Relaxed structures from a DFT study of interstitial O near the interface of amorphous HfO2 on amorphous SiO2

They can include metastable forms and reference structures, such as a clean host or a free molecule. Learned potentials proposed many of the starting structures, and made any amorphous part.

A periodic cell (Hf40O151Si35, charge -2), relaxed in r2SCAN:
226
Lattice="11 0 0 0 11 0 0 0 24.3671" pbc="T T T"
Si 8.147 2.38 0.085
Hf 7.763 7.328 0.237
O 0.623 9 0.5
O 7.285 1.119 0.623
O 1.127 3.457 0.574
O 9.342 2.871 1.098
Hf 4.156 7.718 1.102
Hf 10.544 4.783 1.184
O 4.803 9.853 1.201
O 6.051 7.406 1.404
O 2.067 0.185 1.466
O 8.63 5.828 1.484
O 8.709 8.703 1.473
Hf 7.249 10.257 1.547
Hf 0.039 10.629 1.54
O 4.237 1.256 1.662
Hf 2.354 2.275 1.984
O 9.117 0.148 2.105
O 0.568 5.963 2.387
O 3.272 6.538 2.529
O 2.916 8.885 2.537
O 4.082 3.514 2.608
O 0.265 1.445 2.796
O 7.376 3.028 2.902
O 5.941 0.165 2.996
Hf 5.586 2.178 3.012
O 0.09 9.131 3
Hf 3.782 10.598 2.973
Hf 9.281 1.945 3.107
O 9.751 4.199 3.249
Hf 7.84 5.022 3.204
O 1.518 3.553 3.411
Hf 1.574 7.685 3.446
Hf 9.22 8.366 3.418
O 7.421 9.31 3.438
O 5.915 5.417 3.727
O 2.769 1.215 3.819
Hf 3.91 5.156 3.789
O 8.178 6.745 4.307
O 8.173 0.719 4.401
Hf 0.331 4.991 4.393
O 10.721 7.075 4.456
O 2.105 5.99 4.756
O 4.433 10.018 4.814
O 5.483 1.708 4.927
Hf 1.247 2.018 4.937
Hf 6.477 10.302 4.884
O 10.068 2.406 5.106
O 2.091 8.678 5.181
O 9.363 9.133 5.329
O 3.865 3.882 5.429
O 7.632 4.446 5.448
O 0.299 0.22 5.451
O 6.098 8.29 5.516
Hf 6.507 6.336 5.644
O 4.435 6.372 5.581
O 1.252 3.867 5.871
Hf 9.256 0.307 6.016
O 10.154 5.302 6.133
Hf 4.039 8.41 6.148
Hf 9.78 7.32 6.267
Hf 4.402 2.237 6.526
Hf 9.054 3.596 6.531
O 2.414 1.629 6.635
Hf 2.713 5.122 6.686
Hf 1.011 9.825 6.674
O 7.329 10.629 6.694
O 8.444 1.782 7.142
O 7.991 6.79 7.079
O 0.408 7.937 7.255
O 2.853 9.7 7.389
O 4.926 0.482 7.505
O 3.175 6.989 7.555
O 9.907 10.163 7.61
O 5.958 2.843 7.727
O 5.084 8.715 7.908
O 0 2.983 8.033
O 3.423 3.642 8.018
O 1.249 5.496 8.12
O 5.785 5.722 8.137
Hf 6.832 0.921 8.209
O 0.999 0.168 8.296
O 8.781 4.188 8.473
Hf 1.684 1.995 8.593
Hf 7.762 5.961 8.939
Hf 1.679 7.413 8.871
Hf 4.038 10.312 8.972
Hf 10.805 4.579 9.213
Hf 5.1 3.982 9.3
O 9.742 6.432 9.328
Hf 4.903 7.337 9.326
O 3.348 1.22 9.522
Hf 10.297 10.643 9.48
O 8.473 1.044 9.631
O 6.13 10.411 9.586
O 3.204 8.487 9.723
O 0.458 8.904 9.725
O 6.949 7.536 9.832
O 3.792 5.764 9.963
O 5.969 2.138 10.142
O 6.893 4.566 10.226
O 1.414 3.577 10.269
O 0.257 1.109 10.466
Hf 7.984 2.82 10.549
O 1.069 6.309 10.59
O 9.083 9.253 10.57
O 9.839 3.638 10.888
Hf 10.38 7.646 10.938
Hf 7.103 9.325 10.949
O 4.006 3.598 11.061
O 5.168 8.296 11.308
O 3.93 10.553 11.297
Hf 4.27 1.627 11.404
Hf 2.582 5.029 11.417
Hf 0.314 2.56 11.771
O 9.043 6.599 12.059
Si 4.209 9.254 12.208
O 7.335 10.8 12.216
O 2.404 1.828 12.304
O 7.921 2.328 12.429
O 0.254 8.178 12.611
O 1.017 4.26 12.908
O 5.471 1.532 12.968
O 3.486 5.865 12.972
O 7.276 8.186 13.027
O 2.955 8.61 13.014
Si 7.033 1.124 13.074
Si 8.414 7.07 13.438
O 5.195 9.708 13.452
O 0.273 1.714 13.593
Si 1.831 1.344 13.761
O 2.018 10.785 13.976
Si 0.03 7.709 14.121
O 9.643 4.122 14.242
Si 6.159 8.644 14.17
Si 0.227 4.595 14.312
O 7.729 5.881 14.287
Si 4.33 5.998 14.319
O 0.395 6.182 14.431
O 5.356 7.27 14.414
O 9.442 7.857 14.435
Si 2.353 9.284 14.372
O 7.497 0.867 14.613
O 5.106 4.58 14.551
O 2.713 2.13 14.851
O 1.032 8.607 15.007
Si 8.439 4.723 15.172
O 7.027 9.348 15.349
O 3.448 9.273 15.562
O 0.785 3.995 15.7
O 3.421 6.207 15.663
O 7.238 3.78 15.768
Si 7.672 10.808 15.8
Si 5.607 3.873 15.924
O 4.911 2.423 16.205
Si 3.353 1.976 16.323
O 9.224 10.827 16.332
O 9.262 5.366 16.413
O 0.288 1.564 16.622
O 3.03 0.494 16.868
Si 0.899 3.043 16.989
Si 3.324 9.922 17.035
O 6.811 0.259 17.089
Si 4.137 6.149 17.117
O 5.054 4.797 17.162
O 2.49 2.946 17.302
Si 10.096 0.741 17.366
O 5.182 7.365 17.354
O 4.7 9.879 17.798
Si 8.897 5.759 17.933
O 7.51 6.519 17.887
O 2.305 9.017 17.908
O 9.17 1.914 18.03
O 3.01 6.388 18.246
Si 6.143 10.34 18.222
O 0.137 3.569 18.332
Si 6.374 7.47 18.445
O 6.972 8.97 18.471
O 10.038 6.668 18.588
O 10.787 10.864 18.562
O 8.658 4.398 18.754
Si 9.67 3.166 18.933
Si 2.559 7.794 18.96
O 5.993 0.149 19.595
O 1.218 7.458 19.728
O 8.604 10.973 19.763
O 5.895 6.992 19.914
Si 10.643 7.331 19.932
O 3.662 8.304 20.031
Si 10.096 10.419 19.978
O 10.057 8.824 20.13
O 9.643 2.866 20.525
Si 7.264 0.339 20.561
Si 4.728 7.484 20.943
O 7.234 1.881 20.962
O 10.325 6.413 21.218
O 10.752 0.104 21.29
Si 8.383 2.842 21.557
O 3.93 6.238 21.564
O 7.64 4.246 21.796
O 7.269 10.299 21.767
O 5.386 8.438 22.057
O 0.942 2.125 22.513
O 0.915 7.821 22.63
Si 0.411 0.586 22.695
Si 6.114 9.725 22.72
O 2.483 4.332 22.764
O 5.08 4.252 22.779
Si 10.533 6.895 22.778
Si 3.819 5.284 22.88
O 1.721 10.538 22.907
O 5.031 10.892 22.95
O 8.846 2.218 22.975
Si 6.642 4.581 23.049
O 9.248 7.684 23.276
O 6.815 6.122 23.355
Si 1.855 3.044 23.5
Si 1.535 8.971 23.577
O 10.737 5.625 23.784
O 3.105 8.893 23.987
O 10.611 0.411 24.062
O 2.967 2.045 24.127
O 6.918 9.271 24.058
O 3.808 6.193 24.191
Hf 3.628 0.031 24.304
O 7.101 3.631 24.296

A periodic cell (Hf40O151Si35, charge +1, net moment 1 μB), relaxed in r2SCAN:
226
Lattice="11 0 0 0 11 0 0 0 24.3671" pbc="T T T"
O 7.071 3.664 0.077
Hf 7.991 7.333 0.125
Si 8.059 2.369 0.187
Hf 3.439 10.771 0.255
O 0.883 8.488 0.549
O 1.199 3.429 0.575
O 7.107 1.241 0.946
Hf 4.334 7.553 0.94
O 9.354 2.811 1.101
Hf 10.559 4.708 1.137
O 6.242 8.049 1.203
Hf 10.625 10.02 1.159
O 0.866 0.926 1.389
O 9.03 8.685 1.413
O 8.658 5.824 1.458
Hf 7.276 10.11 1.51
O 1.62 10.766 1.548
O 3.604 9.353 1.832
O 3.95 0.945 1.894
O 9.14 0.151 2.013
Hf 2.391 2.454 2.135
O 0.525 6.006 2.297
O 4.339 3.394 2.461
O 3.386 6.776 2.52
Hf 5.726 1.945 2.725
O 5.828 10.81 2.901
O 7.46 2.972 3.016
O 0.125 9.103 2.99
Hf 9.267 1.912 3.132
O 0.353 2.058 3.146
O 2.046 4.091 3.171
O 9.821 4.178 3.248
Hf 7.862 4.979 3.211
Hf 1.571 7.655 3.272
O 7.538 9.166 3.31
Hf 9.301 8.277 3.517
Hf 3.671 10.531 3.51
O 5.953 5.482 3.593
Hf 3.891 5.086 3.665
O 2.542 1.179 3.921
Hf 0.391 5.034 4.307
O 8.296 6.654 4.317
O 8.193 0.579 4.356
O 2.7 8.88 4.421
O 10.87 7.111 4.484
O 5.382 1.694 4.645
O 2.133 6.122 4.712
Hf 6.634 10.131 4.858
Hf 1.086 1.866 5.165
O 9.957 2.256 5.225
O 4.646 10.226 5.209
O 3.917 3.921 5.343
O 7.619 4.421 5.433
O 6.113 8.202 5.418
O 9.253 9.054 5.388
O 4.45 6.333 5.535
O 1.299 3.823 5.657
Hf 6.506 6.232 5.653
O 0.276 0.088 5.775
O 10.189 5.262 6.05
Hf 9.169 0.307 6.122
Hf 4.091 8.403 6.123
Hf 9.845 7.254 6.322
Hf 4.461 2.227 6.363
Hf 9.045 3.605 6.574
Hf 2.766 5.18 6.584
O 2.458 1.629 6.683
O 7.262 10.654 6.695
O 8.006 6.774 7.039
O 8.359 1.817 7.183
O 0.506 7.996 7.152
O 2.758 9.732 7.353
Hf 0.791 10.023 7.388
O 4.886 0.579 7.541
O 3.2 7.015 7.476
O 5.927 2.908 7.599
O 9.751 10.31 7.827
O 3.424 3.692 7.941
O 5.077 8.764 7.865
O 0.033 3.051 7.953
O 1.276 5.48 7.999
O 5.814 5.768 8.069
Hf 6.751 0.999 8.258
O 8.789 4.232 8.492
Hf 1.84 2.248 8.568
O 0.85 0.491 8.771
Hf 1.712 7.37 8.823
Hf 7.781 6.043 8.937
Hf 4.033 10.343 8.954
O 9.808 6.521 9.135
Hf 5.102 4.025 9.242
Hf 10.821 4.62 9.203
Hf 4.904 7.372 9.306
O 3.346 1.268 9.518
O 0.458 8.937 9.536
O 6.097 10.452 9.588
O 8.43 1.165 9.671
O 3.196 8.499 9.662
O 6.942 7.622 9.767
Hf 10.036 10.868 9.792
O 3.767 5.808 9.917
O 5.969 2.22 10.049
O 6.858 4.662 10.2
O 1.38 3.526 10.268
O 1.047 6.239 10.479
Hf 7.973 2.961 10.588
O 9.065 9.272 10.646
Hf 10.41 7.681 10.841
O 9.849 3.729 10.883
O 3.992 3.645 11.012
Hf 7.049 9.348 10.996
O 10.799 0.911 11.229
O 5.129 8.316 11.273
O 3.914 10.58 11.267
Hf 4.205 1.666 11.407
Hf 2.602 5.066 11.467
O 8.975 6.62 11.814
Hf 0.267 2.642 11.924
O 7.367 10.901 12.137
Si 4.196 9.291 12.2
O 2.374 1.898 12.329
O 7.861 2.459 12.444
O 0.359 7.917 12.519
O 5.451 1.557 12.908
O 7.278 8.184 12.938
Si 7.021 1.191 13.038
O 1.081 4.37 12.964
O 3.517 5.911 12.999
O 2.941 8.689 13.016
Si 8.41 7.019 13.256
O 5.25 9.721 13.394
Si 1.878 1.447 13.845
O 0.357 1.952 13.807
O 2.018 10.876 13.993
O 7.734 5.813 14.082
Si 0.074 7.634 14.076
Si 6.207 8.653 14.134
O 9.713 4.175 14.248
O 9.464 7.766 14.241
Si 0.302 4.602 14.423
Si 4.361 6.031 14.368
O 5.406 7.294 14.413
Si 2.32 9.362 14.372
O 7.481 0.907 14.558
O 5.101 4.597 14.582
O 0.486 6.186 14.62
O 2.849 2.179 14.885
O 0.955 8.696 14.901
Si 8.439 4.756 15.1
O 7.114 9.365 15.267
O 3.402 9.292 15.568
O 7.274 3.787 15.703
O 3.521 6.282 15.749
Si 7.726 10.837 15.72
O 0.775 3.948 15.819
Si 5.658 3.893 15.941
O 9.277 10.911 16.215
O 5.007 2.436 16.258
Si 3.453 2.001 16.373
O 9.126 5.496 16.361
O 0.367 1.481 16.791
O 3.14 0.516 16.904
O 6.897 0.253 17.031
Si 3.399 9.941 17.048
Si 0.966 2.982 17.098
O 5.144 4.813 17.195
Si 4.276 6.197 17.191
Si 10.092 0.672 17.403
O 2.567 2.941 17.356
O 5.398 7.342 17.431
O 4.818 9.831 17.731
Si 8.984 5.716 17.946
O 2.413 9.085 18
O 9.232 1.794 18.233
Si 6.229 10.37 18.181
O 7.695 6.56 18.276
O 3.184 6.485 18.353
O 0.234 3.478 18.463
O 10.274 6.52 18.473
O 10.516 10.586 18.534
Si 6.496 7.521 18.607
O 7.066 9.039 18.579
O 8.771 4.318 18.718
Si 9.76 3.103 19.046
Si 2.655 7.867 19.052
O 6.074 0.302 19.469
O 1.273 7.541 19.754
Si 10.719 7.218 19.85
Si 10.025 10.212 20.032
O 5.929 7.104 20.073
O 3.675 8.369 20.229
O 9.94 8.609 20.16
O 8.575 10.834 20.369
Si 7.149 0.535 20.627
O 9.751 2.9 20.674
O 7.291 2.121 20.794
O 10.443 6.2 21.091
Si 4.765 7.546 21.104
O 0.091 10.852 21.096
Si 8.439 2.876 21.632
O 3.988 6.276 21.751
O 7.854 4.33 22.024
O 6.501 10.951 21.972
O 5.476 8.504 22.237
O 1.037 7.565 22.538
Si 0.483 0.277 22.592
Si 10.651 6.646 22.636
O 0.947 1.846 22.667
O 5.216 4.176 22.682
O 2.615 4.072 22.769
Si 3.897 5.109 22.89
Si 6.21 9.752 22.961
O 8.633 2.064 23.051
Si 6.705 4.593 23.145
O 1.805 10.291 23.064
O 9.416 7.517 23.163
Si 1.686 8.624 23.537
Si 1.908 2.833 23.552
O 6.752 6.136 23.55
O 10.762 5.407 23.685
O 10.423 10.814 23.697
O 3.275 8.578 23.848
O 7.525 9.364 23.831
O 5.302 10.399 24.166
O 2.965 1.802 24.252
O 3.931 5.86 24.321

A periodic cell (Hf40O151Si35, charge -1, net moment 1 μB), relaxed in r2SCAN:
226
Lattice="11 0 0 0 11 0 0 0 24.3671" pbc="T T T"
O 7.201 3.948 0.05
Hf 8.044 7.412 0.039
Si 8.061 2.533 0.187
O 0.676 8.612 0.444
Hf 3.321 10.655 0.418
O 1.22 3.359 0.552
O 7.054 1.412 0.858
Hf 4.528 7.31 1.022
O 9.368 2.941 1.076
Hf 10.702 4.746 1.15
O 1.448 0.408 1.177
O 8.965 6.025 1.236
Hf 10.793 10.296 1.175
O 8.95 8.886 1.274
O 6.437 6.701 1.439
Hf 7.413 10.394 1.587
O 4.637 9.312 1.765
O 9.168 0.347 1.917
O 4.002 0.844 1.954
Hf 2.266 2.161 2.058
O 2.567 9.406 2.147
O 0.685 6.043 2.325
O 4.13 3.365 2.443
Hf 7.534 5.23 2.549
O 3.429 6.734 2.529
Hf 5.672 2.088 2.822
O 7.384 3.177 2.884
O 0.051 9.142 2.933
O 6.048 0.06 3.045
O 0.276 1.809 3.036
Hf 9.315 2.129 3.129
O 9.796 4.309 3.128
O 7.46 9.125 3.171
Hf 1.623 7.781 3.258
Hf 9.253 8.214 3.321
O 1.794 3.751 3.394
Hf 3.769 10.444 3.525
Hf 3.726 4.968 3.683
O 5.795 5.268 3.656
O 2.591 1.048 3.953
O 8.103 6.524 3.975
O 8.3 0.651 4.317
Hf 0.286 5.119 4.332
O 10.784 7.194 4.447
O 2.757 8.808 4.62
O 5.379 1.92 4.737
O 2.099 6.104 4.679
Hf 6.779 10.062 4.872
Hf 1.151 2.102 4.976
O 9.972 2.482 5.196
O 9.051 9.017 5.209
O 4.789 10.212 5.219
O 3.757 3.92 5.395
O 6.164 8.175 5.415
Hf 6.517 6.15 5.458
O 0.266 0.285 5.615
O 4.458 6.313 5.608
O 1.171 3.972 5.818
O 7.436 4.422 5.894
O 10.087 5.435 6.036
Hf 9.203 0.51 6.084
Hf 4.188 8.382 6.158
Hf 9.814 7.437 6.31
Hf 4.426 2.28 6.436
Hf 9.07 3.731 6.645
Hf 2.696 5.254 6.622
O 2.397 1.687 6.658
O 7.335 10.743 6.693
O 7.994 6.866 7
O 0.494 8.178 7.13
Hf 0.896 10.22 7.148
O 8.385 1.921 7.215
O 2.81 9.782 7.38
O 4.896 0.59 7.545
O 3.159 7.09 7.503
O 5.874 2.918 7.717
O 9.847 10.333 7.683
O 5.105 8.783 7.942
O 3.381 3.758 7.985
O 1.202 5.618 8.046
O 0.021 3.139 8.075
O 5.744 5.806 8.224
Hf 6.765 1.035 8.261
Hf 1.824 2.319 8.546
O 8.821 4.311 8.585
O 0.874 0.523 8.662
Hf 1.658 7.516 8.816
Hf 7.737 6.081 8.87
Hf 4.032 10.38 8.966
O 9.756 6.6 9.229
Hf 5.096 4.072 9.313
Hf 10.807 4.719 9.296
Hf 4.892 7.4 9.374
O 3.328 1.313 9.529
O 0.412 9.012 9.636
O 6.114 10.493 9.61
O 8.434 1.158 9.663
O 3.176 8.55 9.707
Hf 10.103 10.828 9.685
O 6.948 7.623 9.839
O 3.742 5.84 9.974
O 5.966 2.227 10.138
O 6.882 4.655 10.229
O 1.393 3.597 10.313
O 1.025 6.332 10.524
Hf 7.979 2.955 10.615
O 9.043 9.323 10.64
Hf 10.383 7.733 10.905
O 9.847 3.742 10.955
Hf 7.053 9.39 11.001
O 10.844 0.933 11.1
O 3.981 3.677 11.075
O 5.134 8.353 11.322
O 3.92 10.617 11.294
Hf 4.225 1.699 11.413
Hf 2.568 5.106 11.461
Hf 0.28 2.627 11.898
O 9.008 6.665 11.956
Si 4.187 9.328 12.223
O 7.328 10.898 12.221
O 2.369 1.872 12.338
O 7.85 2.447 12.485
O 0.318 8.041 12.599
O 5.422 1.584 12.968
O 1.064 4.364 12.975
O 3.495 5.951 12.992
O 7.27 8.228 13.014
O 2.929 8.707 13.025
Si 6.988 1.204 13.097
Si 8.411 7.087 13.367
O 5.207 9.751 13.448
Si 1.849 1.426 13.836
O 0.326 1.92 13.779
O 1.966 10.858 14.039
Si 0.053 7.679 14.136
O 9.68 4.156 14.232
O 7.733 5.872 14.188
Si 6.166 8.682 14.175
Si 4.341 6.043 14.346
Si 0.265 4.606 14.402
O 5.378 7.308 14.44
O 9.45 7.845 14.368
Si 2.329 9.354 14.398
O 7.407 0.925 14.643
O 5.086 4.606 14.555
O 0.418 6.191 14.601
O 2.81 2.162 14.889
O 1.007 8.654 14.995
Si 8.43 4.733 15.112
O 7.033 9.389 15.347
O 3.454 9.315 15.562
O 7.241 3.777 15.696
O 3.458 6.256 15.706
O 0.76 3.96 15.797
Si 7.679 10.847 15.793
Si 5.625 3.885 15.909
O 4.98 2.426 16.235
O 9.258 10.884 16.211
Si 3.425 1.988 16.367
O 9.173 5.374 16.394
O 0.365 1.486 16.731
O 3.125 0.509 16.921
Si 0.945 2.988 17.066
Si 3.412 9.935 17.053
O 6.928 0.235 17.172
O 5.089 4.798 17.162
Si 4.185 6.155 17.154
O 2.545 2.943 17.344
Si 10.118 0.65 17.362
O 5.252 7.343 17.435
O 4.806 9.862 17.791
O 2.401 9.034 17.932
Si 8.902 5.648 17.951
O 7.521 6.398 18.111
O 9.241 1.773 18.165
O 3.06 6.389 18.289
Si 6.243 10.293 18.275
O 0.205 3.47 18.435
O 10.109 6.546 18.499
O 7.061 8.915 18.527
O 10.632 10.582 18.474
Si 6.416 7.431 18.558
O 8.731 4.27 18.764
Si 9.743 3.054 19.026
Si 2.593 7.802 18.974
O 6.091 0.057 19.675
O 1.207 7.511 19.666
Si 10.66 7.212 19.85
O 5.89 7.019 20.035
Si 10.137 10.223 19.983
O 3.631 8.274 20.126
O 9.949 8.632 20.152
O 8.697 10.893 20.192
O 9.714 2.784 20.635
Si 7.263 0.345 20.735
O 7.245 1.938 20.936
Si 4.694 7.465 21.04
O 10.447 6.193 21.087
O 0.186 10.839 21.054
Si 8.416 2.814 21.616
O 3.927 6.193 21.677
O 7.857 4.301 21.865
O 7.009 10.517 22.085
O 5.302 8.468 22.154
O 1.136 7.485 22.538
Si 0.567 0.224 22.582
O 1.103 1.769 22.639
O 5.304 4.206 22.62
Si 10.718 6.633 22.632
O 2.667 4 22.723
Si 3.923 5.042 22.836
Si 5.907 9.736 22.946
Si 6.782 4.733 23.002
O 1.834 10.176 23.01
O 8.648 2.154 23.084
O 9.487 7.555 23.109
O 6.88 6.309 23.191
O 4.802 10.737 23.486
Si 2.015 2.764 23.565
Si 1.685 8.575 23.577
O 10.414 10.89 23.635
O 10.856 5.393 23.651
O 3.215 8.456 24.112
O 3.105 1.852 24.325
O 3.972 5.773 24.268
O 6.749 9.168 24.271

A periodic cell (Hf40O151Si35, charge -1, net moment 1 μB), relaxed in r2SCAN:
226
Lattice="11 0 0 0 11 0 0 0 24.3671" pbc="T T T"
Si 8.142 2.376 0.078
Hf 7.747 7.334 0.219
O 0.617 8.984 0.511
O 7.286 1.113 0.628
O 1.123 3.458 0.618
O 9.338 2.869 1.095
Hf 4.15 7.702 1.117
Hf 10.512 4.779 1.165
O 4.8 9.844 1.215
O 6.044 7.388 1.423
O 2.057 0.168 1.485
O 8.619 5.825 1.471
O 8.701 8.704 1.47
Hf 7.238 10.254 1.543
Hf 0.031 10.612 1.54
O 4.218 1.245 1.68
Hf 2.338 2.25 2
O 9.115 0.144 2.123
O 0.544 5.928 2.417
O 4.04 3.499 2.622
O 3.24 6.526 2.554
O 2.915 8.872 2.558
O 0.267 1.456 2.8
O 7.369 3.019 2.898
O 5.94 0.169 3.01
Hf 5.575 2.18 3.004
O 0.083 9.114 3.011
Hf 3.787 10.582 2.979
Hf 9.269 1.941 3.107
O 9.719 4.194 3.248
Hf 7.805 5.021 3.174
Hf 9.204 8.352 3.411
O 7.411 9.302 3.432
O 1.516 3.532 3.544
Hf 1.57 7.682 3.467
O 5.883 5.385 3.743
O 2.745 1.175 3.832
Hf 3.877 5.137 3.801
O 8.157 6.726 4.284
O 8.165 0.723 4.417
Hf 0.272 5.003 4.375
O 10.708 7.077 4.469
O 2.073 5.955 4.801
O 4.44 10.028 4.835
O 5.448 1.756 4.92
Hf 1.226 1.921 4.943
Hf 6.483 10.289 4.883
O 10.081 2.408 5.111
O 2.11 8.661 5.199
O 9.323 9.111 5.335
O 0.27 0.16 5.419
O 3.792 3.884 5.448
O 7.619 4.442 5.45
O 6.098 8.277 5.519
Hf 6.508 6.318 5.648
O 4.419 6.368 5.606
O 1.258 3.843 5.923
Hf 9.238 0.28 6.03
O 10.164 5.287 6.129
Hf 4.062 8.429 6.167
Hf 9.783 7.327 6.283
Hf 4.389 2.241 6.54
Hf 9.038 3.588 6.527
O 2.405 1.611 6.637
Hf 2.794 5.202 6.737
Hf 1.018 9.809 6.679
O 7.316 10.636 6.7
O 7.998 6.777 7.067
O 8.473 1.77 7.165
O 0.42 7.941 7.259
O 2.845 9.688 7.425
O 4.926 0.494 7.516
O 3.24 7.018 7.615
O 9.883 10.126 7.62
O 5.968 2.848 7.724
O 0.084 3.091 7.867
O 5.106 8.745 7.922
O 3.439 3.662 8.022
O 1.275 5.547 8.088
O 5.799 5.727 8.129
O 0.957 0.19 8.244
Hf 6.832 0.932 8.223
O 8.82 4.198 8.464
Hf 1.68 1.986 8.628
Hf 7.773 5.968 8.939
Hf 1.697 7.459 8.893
Hf 4.064 10.318 8.993
Hf 10.826 4.634 9.187
Hf 5.115 3.987 9.309
O 9.761 6.46 9.296
Hf 4.922 7.349 9.332
O 3.343 1.226 9.515
Hf 10.291 10.663 9.468
O 8.493 1.058 9.643
O 6.148 10.43 9.598
O 0.475 8.938 9.729
O 6.972 7.549 9.821
O 3.224 8.502 9.754
O 3.821 5.769 9.972
O 5.977 2.146 10.142
O 1.416 3.607 10.232
O 6.912 4.572 10.22
O 0.296 1.192 10.357
Hf 7.995 2.828 10.566
O 1.07 6.315 10.561
O 9.098 9.275 10.574
O 9.854 3.657 10.851
Hf 10.381 7.667 10.936
Hf 7.118 9.336 10.968
O 4.007 3.6 11.058
O 5.19 8.307 11.301
O 3.95 10.564 11.293
Hf 4.281 1.634 11.419
Hf 2.598 5.042 11.415
Hf 0.323 2.587 11.755
O 9.038 6.615 12.031
Si 4.223 9.259 12.205
O 7.353 10.822 12.214
O 2.399 1.831 12.283
O 7.938 2.343 12.441
O 0.271 8.166 12.599
O 1.018 4.263 12.889
O 5.487 1.548 12.969
O 3.491 5.875 12.962
O 7.286 8.198 13.022
O 2.97 8.611 13.002
Si 7.049 1.136 13.088
Si 8.418 7.072 13.424
O 5.212 9.717 13.443
O 0.263 1.701 13.548
Si 1.822 1.336 13.741
O 2.012 10.777 13.938
Si 0.043 7.705 14.116
O 9.646 4.13 14.223
Si 6.168 8.65 14.172
Si 0.23 4.596 14.306
O 7.732 5.88 14.263
Si 4.337 6.005 14.315
O 0.414 6.18 14.422
O 5.362 7.277 14.403
O 9.453 7.851 14.416
Si 2.362 9.284 14.361
O 5.107 4.585 14.533
O 7.505 0.869 14.623
O 2.701 2.119 14.832
O 1.041 8.608 14.995
Si 8.439 4.725 15.159
O 7.036 9.35 15.35
O 3.457 9.283 15.547
O 7.237 3.78 15.747
O 0.784 3.982 15.684
O 3.422 6.212 15.651
Si 7.68 10.807 15.812
Si 5.605 3.871 15.907
O 4.908 2.419 16.173
Si 3.351 1.971 16.305
O 9.233 10.822 16.336
O 9.258 5.371 16.399
O 0.291 1.559 16.618
O 3.027 0.492 16.854
Si 0.901 3.039 16.983
Si 3.327 9.921 17.027
O 6.819 0.253 17.1
O 5.049 4.79 17.144
Si 4.133 6.142 17.111
O 2.495 2.946 17.283
Si 10.104 0.736 17.372
O 5.173 7.36 17.353
O 4.701 9.881 17.791
Si 8.889 5.758 17.923
O 7.494 6.503 17.878
O 2.308 9.007 17.891
O 9.177 1.908 18.036
O 3.001 6.375 18.236
Si 6.144 10.331 18.228
O 0.142 3.569 18.325
Si 6.365 7.458 18.445
O 6.967 8.957 18.477
O 10.021 6.678 18.581
O 10.794 10.862 18.57
O 8.663 4.395 18.743
Si 9.676 3.167 18.93
Si 2.554 7.785 18.946
O 5.992 0.136 19.603
O 1.212 7.452 19.714
O 8.607 10.967 19.772
O 5.885 6.976 19.914
Si 10.638 7.33 19.923
O 3.654 8.291 20.024
Si 10.1 10.417 19.984
O 10.063 8.824 20.145
O 9.647 2.875 20.526
Si 7.266 0.342 20.562
Si 4.72 7.477 20.939
O 7.235 1.887 20.951
O 10.325 6.409 21.21
O 10.755 0.104 21.3
Si 8.383 2.845 21.55
O 3.923 6.241 21.585
O 7.638 4.246 21.804
O 7.266 10.319 21.787
O 5.381 8.442 22.046
O 0.927 2.127 22.548
O 0.913 7.814 22.634
Si 0.402 0.583 22.707
Si 6.103 9.726 22.715
O 5.069 4.243 22.788
O 2.473 4.33 22.796
Si 10.532 6.886 22.766
Si 3.813 5.28 22.894
O 1.717 10.535 22.93
O 8.84 2.215 22.972
Si 6.632 4.573 23.049
O 5.018 10.889 22.964
O 9.247 7.668 23.28
O 6.797 6.115 23.362
Si 1.844 3.045 23.53
Si 1.53 8.96 23.585
O 10.738 5.615 23.777
O 3.099 8.883 24.004
O 10.6 0.399 24.074
O 6.899 9.263 24.059
O 2.945 2.037 24.164
O 3.805 6.182 24.214
Hf 3.614 0.017 24.307
O 7.094 3.625 24.302
